Relaxed crystal structures

K5AuSb2 (R-3m), relaxed in r2SCAN+rVV10:
{"group": "R-3m", "cell": {"a": 5.891, "c": 28.599}, "sites": [["K", "3a", 0, 0, 0], ["K", "6c", 0, 0, 0.1333], ["K", "6c", 0, 0, 0.2833], ["Au", "3b", 0, 0, 0.5], ["Sb", "6c", 0, 0, 0.4077]]}

Na5AgSb2 (R-3m), relaxed in r2SCAN+rVV10:
{"group": "R-3m", "cell": {"a": 5.265, "c": 27.259}, "sites": [["Na", "3a", 0, 0, 0], ["Na", "6c", 0, 0, 0.121], ["Na", "6c", 0, 0, 0.2827], ["Ag", "3b", 0, 0, 0.5], ["Sb", "6c", 0, 0, 0.4031]]}

Li5CuBi2 (I-42d), relaxed in r2SCAN+rVV10:
{"group": "I-42d", "cell": {"a": 6.582, "c": 13.091}, "sites": [["Cu", "4a", 0, 0, 0], ["Li", "4b", 0, 0, 0.5], ["Li", "8c", 0, 0, 0.2533], ["Li", "8d", 0.7779, 0.25, 0.125], ["Bi", "8d", 0.2437, 0.25, 0.125]]}

Li5AuBi2 (R-3m), relaxed in r2SCAN+rVV10:
{"group": "R-3m", "cell": {"a": 4.76, "c": 26.193}, "sites": [["Li", "3a", 0, 0, 0], ["Li", "6c", 0, 0, 0.1171], ["Li", "6c", 0, 0, 0.2797], ["Au", "3b", 0, 0, 0.5], ["Bi", "6c", 0, 0, 0.3969]]}

Cs5AuBi2 (I4/mcm), relaxed in r2SCAN+rVV10:
{"group": "I4/mcm", "cell": {"a": 10.124, "c": 15.441}, "sites": [["Cs", "4c", 0, 0, 0], ["Cs", "16l", 0.1748, 0.6748, 0.1519], ["Au", "4a", 0, 0, 0.25], ["Bi", "8h", 0.3906, 0.8906, 0]]}

Na5AgBi2 (Pmmn), relaxed in r2SCAN+rVV10:
{"group": "Pmmn", "origin": 2, "cell": {"a": 5.174, "b": 9.656, "c": 9.044}, "sites": [["Ag", "2a", 0.25, 0.25, 0.2488], ["Bi", "2a", 0.25, 0.25, 0.5701], ["Bi", "2b", 0.25, 0.75, 0.9125], ["Na", "2b", 0.25, 0.75, 0.2564], ["Na", "4e", 0.25, 0.4152, 0.9274], ["Na", "4e", 0.25, 0.5848, 0.5925]]}

Na5AuBi2 (Pmm2), relaxed in r2SCAN+rVV10:
{"group": "Pmm2", "cell": {"a": 9.52, "b": 5.622, "c": 8.844}, "sites": [["Au", "2g", 0, 0.2483, 0], ["Bi", "1a", 0, 0, 0.2786], ["Bi", "1b", 0, 0.5, 0.7261], ["Bi", "1c", 0.5, 0, 0.7051], ["Bi", "1d", 0.5, 0.5, 0.2087], ["Na", "1c", 0.5, 0, 0.0455], ["Na", "1d", 0.5, 0.5, 0.5542], ["Na", "2e", 0.1736, 0, 0.7372], ["Na", "2f", 0.173, 0.5, 0.2482], ["Na", "2e", 0.3341, 0, 0.3763], ["Na", "2f", 0.3195, 0.5, 0.8883]]}

K5AuSb2 (Pmmn), relaxed in r2SCAN+rVV10:
{"group": "Pmmn", "origin": 2, "cell": {"a": 5.433, "b": 10.937, "c": 9.816}, "sites": [["Au", "2a", 0.25, 0.25, 0.2438], ["Sb", "2a", 0.25, 0.25, 0.5292], ["Sb", "2b", 0.25, 0.75, 0.912], ["K", "2b", 0.25, 0.75, 0.2721], ["K", "4e", 0.25, 0.413, 0.9423], ["K", "4e", 0.25, 0.5833, 0.6092]]}
